Relaxed structures from a DFT study of Sn on Ga's site in free-standing monolayer GaTe

They can include metastable forms and reference structures, such as a clean host or a free molecule. Learned potentials proposed many of the starting structures, and made any amorphous part.

A slab (Ga71SnTe72, charge +2, net moment 1 μB), relaxed in r2SCAN+rVV10:
144
Lattice="24.3866 0 0 -12.1933 21.1194 0 0 0 21" pbc="T T F"
Te 8.127 2.344 8.027
Te 12.194 2.338 8.035
Te 16.26 2.343 8.03
Te 0.001 2.415 7.991
Te 4.071 2.351 8.02
Te 20.314 2.35 8.019
Te -2.037 5.876 8.019
Te 2.038 5.877 8.02
Te 6.093 5.867 8.028
Te 18.293 5.866 8.026
Te -4.07 9.386 8.013
Te 0.001 9.383 8.034
Te 4.07 9.387 8.018
Te 8.122 9.39 8.035
Te 16.263 9.39 8.029
Te -6.102 12.905 8.012
Te 6.102 12.905 8.021
Te 10.158 12.91 8.028
Te 14.225 12.91 8.024
Te -8.127 16.421 8.021
Te -4.069 16.43 8.035
Te 4.071 16.43 8.043
Te 8.125 16.421 8.025
Te 12.192 16.419 8.019
Te -10.105 19.916 7.988
Te -6.088 19.948 8.022
Te 6.089 19.947 8.025
Te 10.105 19.915 7.989
Te -2.03 19.952 8.019
Te 2.033 19.952 8.023
Te 10.153 5.862 8.07
Te 14.232 5.861 8.068
Te 12.192 9.394 8.068
Te -2.039 12.904 8.057
Te 2.041 12.904 8.06
Te 0.002 16.436 8.062
Ga 0.001 0.002 8.992
Ga 4.092 0.014 9.281
Ga 8.138 0.001 9.291
Ga 16.252 0 9.295
Ga 20.296 0.014 9.283
Ga 2.06 3.542 9.281
Ga 6.105 3.525 9.291
Ga 10.16 3.5 9.294
Ga 14.227 3.5 9.295
Ga 18.282 3.525 9.291
Ga 22.326 3.541 9.28
Ga -4.069 7.05 9.287
Ga 0 7.035 9.286
Ga 4.068 7.05 9.29
Ga 8.111 7.048 9.294
Ga 12.193 7.04 9.289
Ga 16.275 7.049 9.29
Ga -2.041 10.543 9.285
Ga 2.041 10.543 9.288
Ga -6.09 10.566 9.287
Ga 6.089 10.566 9.295
Ga 10.144 10.571 9.293
Ga 14.241 10.571 9.289
Ga -8.126 14.073 9.286
Ga -4.085 14.082 9.284
Ga 0 14.08 9.284
Ga 4.085 14.082 9.292
Ga 8.125 14.074 9.295
Ga 12.193 14.07 9.29
Ga -6.102 17.604 9.286
Ga -2.044 17.616 9.288
Ga 2.044 17.616 9.293
Ga 6.104 17.604 9.293
Ga 10.16 17.57 9.283
Ga 14.227 17.57 9.28
Ga 0.001 21.111 9.297
Sn 0.003 0.002 11.639
Ga 4.114 0.016 11.708
Ga 8.143 0.002 11.717
Ga 16.246 0.002 11.722
Ga 20.272 0.017 11.71
Ga 6.106 3.526 11.719
Ga 10.16 3.5 11.726
Ga 14.227 3.5 11.726
Ga 18.281 3.526 11.719
Ga 2.073 3.56 11.707
Ga 22.312 3.561 11.705
Ga 0 7.039 11.712
Ga 8.111 7.049 11.725
Ga 12.193 7.04 11.73
Ga 16.275 7.049 11.721
Ga -4.073 7.054 11.713
Ga 4.072 7.053 11.717
Ga -2.041 10.544 11.716
Ga 2.041 10.544 11.719
Ga -6.09 10.565 11.713
Ga 6.089 10.565 11.721
Ga 10.144 10.571 11.725
Ga 14.242 10.57 11.72
Ga -8.124 14.067 11.712
Ga -4.084 14.081 11.715
Ga 0 14.08 11.723
Ga 4.084 14.081 11.723
Ga 8.124 14.069 11.721
Ga 12.193 14.068 11.719
Ga 10.15 17.547 11.709
Ga 14.236 17.548 11.706
Ga -6.1 17.602 11.712
Ga -2.043 17.616 11.719
Ga 2.044 17.616 11.724
Ga 6.101 17.603 11.72
Ga 0 21.111 11.722
Te 14.234 5.863 12.95
Te 12.194 9.396 12.948
Te -2.04 12.903 12.946
Te 2.038 12.903 12.95
Te -0.001 16.434 12.949
Te 4.066 2.349 12.982
Te 8.125 2.342 12.987
Te 12.194 2.338 12.986
Te 16.262 2.344 12.988
Te 0 2.441 13.006
Te 20.32 2.351 12.984
Te -2.039 5.882 12.983
Te 2.037 5.881 12.985
Te 6.09 5.866 12.986
Te 10.153 5.862 12.951
Te 18.296 5.868 12.983
Te -4.07 9.388 12.988
Te -0.001 9.383 12.968
Te 4.068 9.387 12.994
Te 8.121 9.391 12.983
Te 16.266 9.392 12.978
Te -6.1 12.904 12.988
Te 6.1 12.904 12.997
Te 10.16 12.911 12.987
Te 14.228 12.911 12.983
Te -8.122 16.415 12.98
Te -4.07 16.428 12.968
Te 4.07 16.43 12.974
Te 8.124 16.417 12.989
Te 12.195 16.422 12.983
Te -10.082 19.9 13.012
Te -6.084 19.945 12.984
Te -2.032 19.95 12.994
Te 6.085 19.946 12.99
Te 10.086 19.903 13.01
Te 2.032 19.951 12.996

A slab (Ga71SnTe72, charge +1), relaxed in r2SCAN+rVV10:
144
Lattice="24.3866 0 0 -12.1933 21.1194 0 0 0 21" pbc="T T F"
Te 0 2.413 7.996
Te 4.074 2.353 8.019
Te 8.134 2.352 8.021
Te 12.193 2.35 8.02
Te 16.252 2.351 8.022
Te 20.312 2.353 8.018
Te -2.037 5.879 8.022
Te 2.037 5.88 8.023
Te 6.101 5.871 8.022
Te 10.163 5.87 8.02
Te 14.224 5.87 8.02
Te 18.286 5.871 8.022
Te -4.066 9.392 8.019
Te 0 9.391 8.02
Te 4.066 9.392 8.018
Te 8.13 9.387 8.02
Te 12.194 9.386 8.02
Te 16.257 9.387 8.02
Te -6.094 12.906 8.018
Te -2.032 12.908 8.019
Te 2.032 12.908 8.019
Te 6.095 12.906 8.018
Te 10.161 12.902 8.021
Te 14.226 12.902 8.021
Te -8.122 16.42 8.025
Te -4.061 16.427 8.019
Te 0 16.428 8.019
Te 4.061 16.426 8.019
Te 8.121 16.419 8.023
Te 12.193 16.415 8.017
Te -10.105 19.915 7.994
Te -6.084 19.947 8.023
Te -2.028 19.948 8.018
Te 2.029 19.948 8.018
Te 6.085 19.946 8.022
Te 10.106 19.916 7.997
Ga 0.001 0.002 9.003
Ga 4.096 0.015 9.279
Ga 8.146 0.008 9.282
Ga 12.194 0.006 9.282
Ga 16.242 0.007 9.282
Ga 20.288 0.015 9.278
Ga 2.062 3.544 9.278
Ga 6.113 3.531 9.284
Ga 10.167 3.528 9.284
Ga 14.219 3.527 9.284
Ga 18.273 3.531 9.284
Ga 22.323 3.544 9.278
Ga 8.136 7.044 9.283
Ga 12.194 7.042 9.284
Ga 16.25 7.044 9.283
Ga 0 7.052 9.282
Ga 4.077 7.053 9.282
Ga 20.31 7.053 9.282
Ga -2.034 10.564 9.281
Ga 2.034 10.564 9.281
Ga 6.1 10.561 9.282
Ga 10.163 10.553 9.283
Ga 14.224 10.553 9.283
Ga 18.287 10.561 9.281
Ga -4.062 14.079 9.281
Ga 0 14.082 9.281
Ga 4.063 14.078 9.281
Ga 8.126 14.065 9.282
Ga 12.194 14.06 9.284
Ga 16.261 14.065 9.282
Ga -6.085 17.596 9.282
Ga -2.029 17.602 9.281
Ga 2.029 17.602 9.281
Ga 6.086 17.596 9.282
Ga 10.158 17.563 9.277
Ga 14.228 17.565 9.278
Sn 0.003 0.001 11.65
Ga 4.125 0.019 11.705
Ga 8.152 0.01 11.708
Ga 12.194 0.006 11.709
Ga 16.235 0.009 11.708
Ga 20.263 0.019 11.705
Ga 6.116 3.533 11.711
Ga 10.168 3.528 11.711
Ga 14.219 3.528 11.711
Ga 18.27 3.532 11.711
Ga 2.077 3.565 11.704
Ga 22.309 3.564 11.704
Ga 8.137 7.044 11.71
Ga 12.194 7.042 11.71
Ga 16.25 7.044 11.71
Ga 0 7.056 11.708
Ga 4.082 7.058 11.708
Ga 20.305 7.058 11.709
Ga -2.034 10.565 11.708
Ga 2.034 10.565 11.708
Ga 6.1 10.56 11.708
Ga 10.163 10.552 11.71
Ga 14.224 10.552 11.71
Ga 18.286 10.561 11.708
Ga -4.062 14.078 11.707
Ga 0 14.082 11.707
Ga 4.062 14.078 11.707
Ga 8.124 14.059 11.709
Ga 12.194 14.058 11.711
Ga 16.263 14.059 11.708
Ga 10.148 17.54 11.704
Ga 14.238 17.542 11.705
Ga -6.082 17.594 11.707
Ga -2.028 17.602 11.708
Ga 2.028 17.602 11.708
Ga 6.083 17.593 11.707
Te 12.193 2.349 12.973
Te 0 2.447 13.004
Te 4.073 2.353 12.975
Te 8.135 2.351 12.974
Te 16.251 2.351 12.974
Te 20.313 2.353 12.975
Te -2.04 5.888 12.973
Te 2.04 5.889 12.973
Te 6.102 5.873 12.973
Te 10.163 5.87 12.975
Te 14.224 5.87 12.975
Te 18.285 5.872 12.973
Te -4.066 9.395 12.973
Te 0 9.394 12.971
Te 4.067 9.395 12.973
Te 8.129 9.388 12.973
Te 12.193 9.386 12.974
Te 16.258 9.388 12.973
Te -6.092 12.904 12.973
Te -2.031 12.909 12.97
Te 2.031 12.909 12.97
Te 6.092 12.904 12.973
Te 10.16 12.901 12.973
Te 14.228 12.901 12.974
Te -8.115 16.413 12.971
Te -4.059 16.425 12.971
Te 0 16.427 12.97
Te 4.059 16.425 12.971
Te 8.115 16.412 12.971
Te 12.193 16.417 12.977
Te -10.075 19.898 13.006
Te -6.074 19.944 12.972
Te -2.026 19.947 12.973
Te 2.026 19.947 12.973
Te 6.075 19.944 12.972
Te 10.077 19.898 13.003

A slab (Ga71SnTe72, net moment 1 μB), relaxed in r2SCAN+rVV10:
144
Lattice="24.3866 0 0 -12.1933 21.1194 0 0 0 21" pbc="T T F"
Te -0.001 2.498 7.799
Te -10.115 19.923 7.947
Te 4.075 2.335 8.011
Te 12.194 2.35 8
Te 20.311 2.334 8.016
Te 8.136 2.351 7.991
Te 16.251 2.35 7.992
Te -2.049 5.889 7.981
Te 2.049 5.89 7.98
Te 6.105 5.874 7.993
Te 10.165 5.875 8.004
Te 14.222 5.875 8.004
Te 18.282 5.873 7.994
Te -4.073 9.398 8.001
Te 0 9.397 7.991
Te 4.074 9.399 8
Te 8.135 9.399 8.017
Te 12.193 9.4 8.02
Te 16.251 9.399 8.017
Te -6.103 12.915 8.016
Te -2.036 12.909 8.008
Te 2.036 12.91 8.009
Te 6.104 12.916 8.017
Te 10.17 12.923 8.035
Te 14.216 12.923 8.035
Te -4.069 16.426 8.017
Te 0.001 16.425 8.008
Te 4.071 16.427 8.018
Te -6.09 19.943 8.027
Te -2.027 19.942 7.993
Te 2.03 19.942 7.994
Te 6.095 19.944 8.033
Te 10.124 19.929 7.955
Te -8.149 16.441 8.067
Te 8.151 16.444 8.071
Te 12.192 16.454 8.108
Ga 0.01 0.121 9.01
Ga -2.016 3.529 9.205
Ga 2.016 3.529 9.202
Ga 0 7.045 9.235
Ga 8.146 0.007 9.26
Ga 12.194 -0.001 9.254
Ga 16.243 0.007 9.261
Ga 6.11 3.528 9.253
Ga 10.162 3.525 9.258
Ga 14.225 3.525 9.259
Ga 18.276 3.528 9.256
Ga 8.132 7.046 9.264
Ga 12.193 7.048 9.268
Ga 16.254 7.045 9.264
Ga 4.076 7.051 9.254
Ga 20.311 7.051 9.255
Ga -6.098 10.567 9.272
Ga -2.034 10.56 9.26
Ga 2.034 10.56 9.26
Ga 6.099 10.568 9.272
Ga 10.164 10.571 9.284
Ga 14.222 10.571 9.284
Ga -8.129 14.079 9.295
Ga -4.066 14.079 9.275
Ga 0 14.079 9.266
Ga 4.067 14.08 9.275
Ga 8.13 14.08 9.297
Ga 12.193 14.084 9.319
Ga -6.091 17.599 9.29
Ga -2.031 17.602 9.265
Ga 2.032 17.602 9.266
Ga 6.092 17.599 9.295
Ga -10.162 17.65 9.341
Ga 10.164 17.655 9.346
Ga -8.135 21.107 9.275
Ga 8.14 21.108 9.283
Ga 2.018 3.49 11.635
Ga 22.367 3.491 11.637
Ga 8.165 0.003 11.684
Ga 12.193 -0.001 11.68
Ga 16.221 0.003 11.686
Ga 6.114 3.526 11.678
Ga 10.162 3.525 11.685
Ga 14.224 3.525 11.685
Ga 18.272 3.526 11.68
Ga 0 7.03 11.66
Ga 4.068 7.028 11.679
Ga 8.131 7.042 11.69
Ga 12.193 7.044 11.694
Ga 16.255 7.042 11.691
Ga 20.318 7.028 11.681
Ga -6.088 10.548 11.698
Ga -2.031 10.549 11.686
Ga 2.031 10.549 11.686
Ga 6.088 10.548 11.698
Ga 10.164 10.567 11.711
Ga 14.223 10.567 11.711
Ga -8.114 14.055 11.72
Ga -4.06 14.071 11.701
Ga 0 14.072 11.692
Ga 4.06 14.071 11.702
Ga 8.113 14.055 11.721
Ga 12.193 14.09 11.744
Ga -6.076 17.594 11.716
Ga -2.026 17.599 11.692
Ga 2.026 17.599 11.693
Ga 6.077 17.594 11.72
Sn 12.187 20.874 11.689
Ga -8.091 21.102 11.709
Ga 8.092 21.099 11.718
Ga -10.111 17.611 11.779
Ga 10.11 17.614 11.784
Te 0 2.329 12.948
Te 8.136 2.35 12.947
Te 12.193 2.347 12.94
Te 16.25 2.35 12.949
Te 4.065 2.356 12.912
Te 20.321 2.357 12.915
Te -2.024 5.835 12.909
Te 2.024 5.833 12.908
Te 6.1 5.865 12.947
Te 10.162 5.867 12.949
Te 14.225 5.867 12.95
Te 18.286 5.865 12.949
Te 0 9.366 12.938
Te 4.055 9.368 12.95
Te -4.055 9.368 12.95
Te 8.126 9.384 12.956
Te 12.193 9.385 12.965
Te 16.26 9.385 12.956
Te -6.078 12.884 12.971
Te -2.027 12.892 12.952
Te 2.026 12.892 12.952
Te 6.078 12.883 12.971
Te 10.157 12.905 12.989
Te 14.23 12.905 12.989
Te -8.087 16.39 12.988
Te -4.045 16.418 12.964
Te -0.001 16.419 12.951
Te 4.044 16.417 12.966
Te 8.086 16.388 12.991
Te 12.194 16.454 12.99
Te -2.014 19.945 12.953
Te 2.013 19.945 12.954
Te -6.046 19.954 12.953
Te 6.043 19.954 12.957
Te -9.93 19.871 13.182
Te 9.92 19.865 13.201

A slab (Ga71SnTe72, net moment 1 μB), relaxed in r2SCAN+rVV10:
144
Lattice="24.3866 0 0 -12.1933 21.1194 0 0 0 21" pbc="T T F"
Te 0 2.5 7.799
Te 4.076 2.335 8.021
Te 20.309 2.338 8.012
Te 8.134 2.352 7.998
Te 12.191 2.352 8.004
Te 16.249 2.353 7.993
Te -2.049 5.893 7.981
Te 2.049 5.891 7.984
Te 6.105 5.875 7.999
Te 10.163 5.877 8.009
Te 14.22 5.878 8.007
Te 18.28 5.878 7.994
Te -4.074 9.403 8.003
Te 0.001 9.4 7.994
Te 4.074 9.401 8.005
Te 8.136 9.402 8.024
Te 12.193 9.403 8.026
Te 16.25 9.403 8.022
Te -6.103 12.919 8.024
Te -2.036 12.913 8.014
Te 2.037 12.912 8.014
Te 6.104 12.918 8.023
Te 10.171 12.926 8.042
Te 14.217 12.926 8.042
Te -4.07 16.429 8.026
Te 0 16.427 8.014
Te 4.07 16.428 8.023
Te -10.119 19.928 7.96
Te -6.094 19.945 8.04
Te -2.029 19.944 8
Te 2.027 19.944 7.997
Te 6.091 19.946 8.031
Te 10.117 19.926 7.953
Te -8.149 16.446 8.078
Te 8.15 16.444 8.073
Te 12.195 16.456 8.115
Ga -0.004 0.123 9.009
Ga -2.018 3.531 9.202
Ga 2.015 3.53 9.207
Ga 0 7.047 9.236
Ga 8.144 0.009 9.268
Ga 12.193 0.002 9.259
Ga 16.241 0.01 9.262
Ga 6.109 3.53 9.261
Ga 10.161 3.528 9.264
Ga 14.223 3.528 9.261
Ga 18.275 3.532 9.254
Ga 8.132 7.048 9.27
Ga 16.253 7.049 9.266
Ga 4.075 7.053 9.258
Ga 12.192 7.051 9.274
Ga 20.31 7.054 9.255
Ga -6.099 10.57 9.277
Ga -2.034 10.562 9.264
Ga 2.035 10.562 9.264
Ga 6.098 10.57 9.278
Ga 10.164 10.574 9.291
Ga 14.222 10.574 9.29
Ga -8.13 14.082 9.305
Ga -4.065 14.082 9.283
Ga 0.001 14.081 9.272
Ga 4.067 14.082 9.281
Ga 8.13 14.082 9.303
Ga 12.194 14.087 9.327
Ga -6.09 17.602 9.303
Ga -2.031 17.605 9.273
Ga 2.032 17.605 9.271
Ga 6.092 17.603 9.297
Ga 10.162 17.653 9.347
Ga -8.138 21.109 9.288
Ga 8.135 21.111 9.277
Ga -10.162 17.654 9.353
Ga 2.019 3.493 11.639
Ga 22.366 3.493 11.634
Ga 8.166 0.005 11.693
Ga 12.194 0.002 11.685
Ga 16.222 0.006 11.687
Ga 6.113 3.528 11.686
Ga 10.162 3.527 11.69
Ga 14.223 3.528 11.687
Ga 18.272 3.529 11.678
Ga 0 7.033 11.661
Ga 4.068 7.031 11.684
Ga 8.131 7.044 11.697
Ga 12.192 7.048 11.7
Ga 16.254 7.045 11.693
Ga 20.317 7.031 11.68
Ga -6.088 10.551 11.703
Ga -2.031 10.551 11.69
Ga 2.031 10.551 11.691
Ga 6.088 10.551 11.704
Ga 10.163 10.57 11.718
Ga 14.223 10.57 11.717
Ga -8.113 14.057 11.729
Ga -4.058 14.073 11.709
Ga 0.001 14.074 11.698
Ga 4.061 14.074 11.708
Ga 8.114 14.059 11.727
Ga -6.075 17.595 11.728
Ga -2.024 17.601 11.7
Ga 2.027 17.602 11.698
Ga 6.078 17.597 11.722
Sn 12.199 20.882 11.69
Ga -8.09 21.101 11.723
Ga 8.09 21.105 11.712
Ga 12.194 14.092 11.752
Ga -10.109 17.615 11.791
Ga 10.111 17.614 11.785
Te -0.002 2.335 12.949
Te 4.063 2.36 12.92
Te 12.194 2.35 12.944
Te 16.251 2.353 12.949
Te 20.321 2.36 12.913
Te -2.025 5.836 12.907
Te 2.023 5.836 12.911
Te 18.286 5.867 12.949
Te 0 9.367 12.941
Te 8.136 2.352 12.955
Te 6.099 5.867 12.954
Te 10.161 5.87 12.955
Te 14.225 5.87 12.953
Te -4.055 9.369 12.953
Te 4.055 9.37 12.955
Te 8.126 9.387 12.962
Te 12.193 9.387 12.971
Te 16.26 9.386 12.96
Te -6.076 12.885 12.978
Te -2.025 12.893 12.958
Te 2.028 12.894 12.958
Te 6.078 12.887 12.977
Te 10.157 12.908 12.997
Te 14.23 12.907 12.997
Te -8.085 16.39 13
Te -4.042 16.419 12.973
Te 0.002 16.422 12.957
Te 4.046 16.421 12.97
Te 8.087 16.393 12.996
Te 12.193 16.457 12.996
Te -2.011 19.948 12.961
Te 2.015 19.949 12.958
Te -6.043 19.957 12.965
Te 6.046 19.959 12.957
Te -9.924 19.869 13.201
Te 9.928 19.874 13.187

A slab (Ga71SnTe72, charge +1), relaxed in HSE06:
144
Lattice="24.5458 0 0 -12.2729 21.2573 0 0 0 21" pbc="T T F"
Te 0 2.424 7.996
Te 4.102 2.367 8.014
Te 8.187 2.364 8.018
Te 12.273 2.363 8.018
Te 16.359 2.364 8.018
Te 20.444 2.368 8.013
Te -2.049 5.916 8.017
Te 2.05 5.916 8.019
Te 6.141 5.908 8.018
Te 10.23 5.906 8.017
Te 14.317 5.906 8.017
Te 18.405 5.908 8.018
Te 8.183 9.447 8.018
Te 12.273 9.446 8.017
Te 16.364 9.447 8.018
Te -4.092 9.451 8.017
Te 0 9.451 8.018
Te 4.093 9.451 8.017
Te -6.134 12.988 8.017
Te -2.045 12.991 8.019
Te 2.045 12.991 8.018
Te 6.134 12.988 8.017
Te 10.227 12.984 8.018
Te 14.319 12.985 8.018
Te -8.175 16.525 8.02
Te -4.089 16.532 8.018
Te 0 16.533 8.018
Te 4.088 16.531 8.018
Te 8.174 16.524 8.019
Te 12.273 16.52 8.014
Te -10.174 20.045 7.994
Te 10.175 20.046 7.995
Te -6.125 20.075 8.019
Te -2.042 20.075 8.017
Te 2.042 20.075 8.017
Te 6.125 20.074 8.018
Ga 0.001 0.001 8.997
Ga 4.125 0.015 9.266
Ga 8.198 0.005 9.272
Ga 12.273 0.003 9.273
Ga 16.349 0.005 9.272
Ga 20.419 0.016 9.265
Ga 10.234 3.548 9.273
Ga 14.312 3.548 9.273
Ga 2.078 3.566 9.266
Ga 6.155 3.553 9.273
Ga 18.391 3.553 9.273
Ga 22.468 3.566 9.265
Ga 0 7.096 9.272
Ga 4.104 7.097 9.272
Ga 8.19 7.088 9.273
Ga 12.273 7.086 9.273
Ga 16.357 7.088 9.274
Ga 20.443 7.096 9.272
Ga -2.047 10.631 9.273
Ga 2.048 10.631 9.273
Ga 6.14 10.627 9.273
Ga 10.229 10.62 9.274
Ga 14.317 10.621 9.274
Ga 18.407 10.627 9.273
Ga 12.273 14.149 9.274
Ga -4.09 14.168 9.273
Ga 0 14.171 9.273
Ga 4.09 14.168 9.273
Ga 8.179 14.155 9.273
Ga 16.367 14.156 9.273
Ga -6.127 17.709 9.272
Ga -2.043 17.714 9.273
Ga 2.042 17.714 9.273
Ga 6.126 17.709 9.272
Ga 10.224 17.675 9.264
Ga 14.321 17.676 9.267
Sn 0.002 -0.001 11.665
Ga 4.153 0.02 11.718
Ga 8.204 0.007 11.724
Ga 12.273 0.003 11.725
Ga 16.343 0.007 11.724
Ga 20.395 0.02 11.717
Ga 10.234 3.548 11.726
Ga 14.312 3.548 11.726
Ga 2.093 3.585 11.717
Ga 6.158 3.555 11.726
Ga 18.389 3.554 11.726
Ga 22.454 3.585 11.717
Ga 0 7.099 11.723
Ga 4.108 7.101 11.725
Ga 8.191 7.088 11.726
Ga 12.273 7.086 11.726
Ga 16.356 7.088 11.726
Ga 20.439 7.1 11.725
Ga -2.047 10.632 11.725
Ga 2.048 10.632 11.725
Ga 6.14 10.627 11.725
Ga 10.229 10.62 11.727
Ga 14.317 10.62 11.727
Ga 18.406 10.627 11.726
Ga 8.178 14.149 11.725
Ga 12.273 14.148 11.728
Ga 16.369 14.149 11.725
Ga -4.089 14.168 11.725
Ga 0 14.171 11.725
Ga 4.089 14.168 11.725
Ga -6.124 17.707 11.723
Ga -2.042 17.714 11.725
Ga 2.042 17.714 11.725
Ga 6.124 17.707 11.723
Ga 10.215 17.652 11.715
Ga 14.33 17.653 11.719
Te 4.1 2.367 12.983
Te 8.188 2.364 12.983
Te 12.273 2.362 12.982
Te 16.358 2.364 12.982
Te 20.447 2.367 12.983
Te 0.001 2.451 13.003
Te -2.051 5.921 12.981
Te 2.052 5.922 12.981
Te 6.142 5.909 12.983
Te 10.23 5.906 12.983
Te 14.317 5.906 12.983
Te 18.405 5.908 12.983
Te 8.183 9.447 12.982
Te 12.273 9.445 12.983
Te 16.364 9.447 12.982
Te -4.092 9.452 12.983
Te 0 9.451 12.98
Te 4.093 9.453 12.983
Te -6.133 12.987 12.983
Te -2.045 12.991 12.981
Te 2.045 12.991 12.981
Te 6.133 12.987 12.983
Te 10.226 12.984 12.983
Te 14.32 12.984 12.983
Te -8.17 16.52 12.981
Te -4.087 16.531 12.981
Te 0 16.533 12.98
Te 4.088 16.531 12.981
Te 8.171 16.52 12.98
Te 12.272 16.523 12.984
Te -10.148 20.032 13.006
Te 10.15 20.031 13.003
Te -6.117 20.073 12.981
Te -2.04 20.075 12.983
Te 2.041 20.075 12.982
Te 6.119 20.073 12.981

A slab (Ga71SnTe72, net moment 1 μB), relaxed in HSE06:
144
Lattice="24.5458 0 0 -12.2729 21.2573 0 0 0 21" pbc="T T F"
Te -0.001 2.496 7.809
Te -10.181 20.052 7.938
Te 10.189 20.058 7.949
Te 20.445 2.349 7.999
Te 4.1 2.352 7.992
Te 8.188 2.366 7.971
Te 12.274 2.365 7.977
Te 16.359 2.366 7.974
Te -2.06 5.922 7.968
Te 2.059 5.923 7.966
Te 6.144 5.911 7.974
Te 10.231 5.913 7.981
Te 14.316 5.913 7.983
Te 18.402 5.91 7.977
Te -4.098 9.457 7.981
Te 0 9.455 7.974
Te 4.099 9.458 7.98
Te 8.188 9.459 7.994
Te 12.273 9.46 7.997
Te 16.358 9.459 7.995
Te -6.141 12.996 7.993
Te -2.048 12.992 7.986
Te 2.049 12.992 7.987
Te 6.142 12.998 7.994
Te 10.235 13.006 8.012
Te 14.31 13.006 8.012
Te -8.199 16.546 8.037
Te -4.095 16.532 7.993
Te 0.001 16.531 7.985
Te 4.097 16.533 7.996
Te 8.201 16.549 8.044
Te -6.129 20.074 8.001
Te -2.04 20.072 7.97
Te 2.043 20.072 7.972
Te 6.134 20.075 8.009
Te 12.271 16.56 8.078
Ga 0.01 0.104 9.025
Ga 8.199 0.005 9.229
Ga 12.274 0 9.224
Ga 16.349 0.006 9.233
Ga -2.032 3.549 9.191
Ga 2.032 3.55 9.187
Ga 10.229 3.548 9.228
Ga 14.317 3.548 9.23
Ga 6.148 3.55 9.227
Ga 18.397 3.55 9.232
Ga 0 7.089 9.214
Ga 4.101 7.095 9.227
Ga 8.186 7.091 9.235
Ga 12.273 7.094 9.239
Ga 16.36 7.091 9.236
Ga 20.445 7.095 9.229
Ga -6.138 10.634 9.242
Ga -2.047 10.628 9.233
Ga 2.048 10.628 9.233
Ga 6.138 10.635 9.242
Ga -4.092 14.17 9.244
Ga 0 14.17 9.237
Ga 4.092 14.171 9.246
Ga -2.044 17.716 9.234
Ga 2.045 17.716 9.236
Ga -8.183 21.246 9.246
Ga 10.23 10.639 9.254
Ga 14.316 10.639 9.254
Ga -8.181 14.17 9.263
Ga 8.182 14.171 9.265
Ga 12.272 14.177 9.286
Ga -6.131 17.714 9.258
Ga 6.131 17.715 9.264
Ga -10.226 17.755 9.306
Ga 10.227 17.759 9.314
Ga 8.187 21.246 9.258
Ga 2.04 3.522 11.645
Ga 22.504 3.524 11.649
Ga 8.219 0.002 11.68
Ga 12.272 0 11.676
Ga 16.325 0.001 11.683
Ga 6.153 3.549 11.678
Ga 10.23 3.548 11.68
Ga 14.316 3.548 11.682
Ga 18.392 3.548 11.682
Ga 0 7.077 11.665
Ga 4.096 7.079 11.679
Ga 8.185 7.089 11.687
Ga 12.273 7.091 11.691
Ga 16.36 7.089 11.689
Ga 20.449 7.079 11.681
Ga -6.13 10.619 11.694
Ga -2.045 10.619 11.685
Ga 2.045 10.619 11.685
Ga 6.129 10.619 11.694
Ga 10.23 10.636 11.706
Ga 14.316 10.636 11.706
Ga -8.167 14.149 11.713
Ga 8.166 14.148 11.716
Ga -4.086 14.163 11.696
Ga 0 14.164 11.688
Ga 4.086 14.163 11.698
Ga 12.272 14.181 11.737
Ga -6.117 17.71 11.709
Ga -2.039 17.714 11.687
Ga 2.038 17.714 11.689
Ga 6.116 17.709 11.715
Sn 12.265 21.05 11.745
Ga -8.134 21.242 11.706
Ga 8.135 21.239 11.719
Ga -10.179 17.72 11.769
Ga 10.177 17.723 11.777
Te 4.095 2.369 12.912
Te 8.191 2.364 12.935
Te 12.272 2.362 12.929
Te 16.353 2.365 12.939
Te 20.451 2.371 12.917
Te -2.042 5.883 12.909
Te 2.043 5.881 12.906
Te 6.141 5.904 12.937
Te 10.229 5.906 12.938
Te 14.317 5.906 12.939
Te 18.404 5.905 12.94
Te -4.084 9.435 12.942
Te 0 9.431 12.931
Te 4.084 9.433 12.941
Te 8.18 9.446 12.945
Te 16.365 9.447 12.946
Te -2.041 12.979 12.942
Te 2.04 12.978 12.942
Te -4.072 16.526 12.95
Te -0.001 16.527 12.939
Te -6.081 20.083 12.944
Te -2.026 20.076 12.941
Te 2.023 20.075 12.943
Te 0 2.386 12.966
Te 12.273 9.447 12.953
Te -6.119 12.971 12.958
Te 6.118 12.969 12.959
Te 10.223 12.989 12.975
Te 14.323 12.99 12.974
Te -8.141 16.499 12.974
Te 4.07 16.525 12.953
Te 8.14 16.496 12.979
Te 12.274 16.559 12.979
Te 6.077 20.083 12.95
Te -9.979 19.991 13.167
Te 9.966 19.982 13.191
